Crystal record: Mg4AsCl5 (P-62m)

The formula and the starting structure were drawn at random, so another structure may well be more stable.

Structure relaxed by PBEsol in the program Quantum ESPRESSO. Also run on that structure: the hybrid PBE0 (VASP) and r2SCAN (GPAW). Relaxed separately: the machine-learned potential SevenNet-l3i5.

Computing times, on virtual CPUs of a shared server
Method | k-points | One run
PBEsol (Quantum ESPRESSO) | 4×4×5 | 2.7 min on 2 CPUs
r2SCAN (GPAW) | 4×4×5 | not given
PBE0 (VASP) | 2×2×3 | not given
SevenNet-l3i5 | n/a | under 1 s on 1 CPU
One run is the wall time to compute the 10-atom cell from scratch, at fixed geometry with those k-points, plus any analysis of its bands, orbitals and charges, which differs between methods.

The PBE0 k-mesh misses a band edge, which was reached by a step of 0.08 eV along the PBEsol bands.

data_Mg4AsCl5
_symmetry_space_group_name_H-M 'P-62m'
_symmetry_Int_Tables_number 189
_cell_length_a 7.482
_cell_length_b 7.482
_cell_length_c 5.139
_cell_angle_alpha 90
_cell_angle_beta 90
_cell_angle_gamma 120
loop_
_atom_site_label
_atom_site_fract_x
_atom_site_fract_y
_atom_site_fract_z
Mg1 0 0.6621 0
Mg2 0 0 0.5
Cl1 0 0.657 0.5
Cl2 0.3333 0.6667 0
As1 0 0 0

Property | Method and value
Band gap (eV) | PBEsol gives 2.48, PBE0 gives 4.28, r2SCAN gives 3.19
Formation energy (eV/atom) | PBEsol gives −1.471, SevenNet-l3i5 gives −1.504
Volume per atom (Å³) | PBEsol gives 24.91, SevenNet-l3i5 gives 25.62
Bulk modulus (GPa) | SevenNet-l3i5 gives 37

In PBEsol the gap is nearly direct; the valence edge is mainly As p and Cl p.

At 0 K, SevenNet-l3i5 finds no imaginary vibration in a supercell of 80 atoms.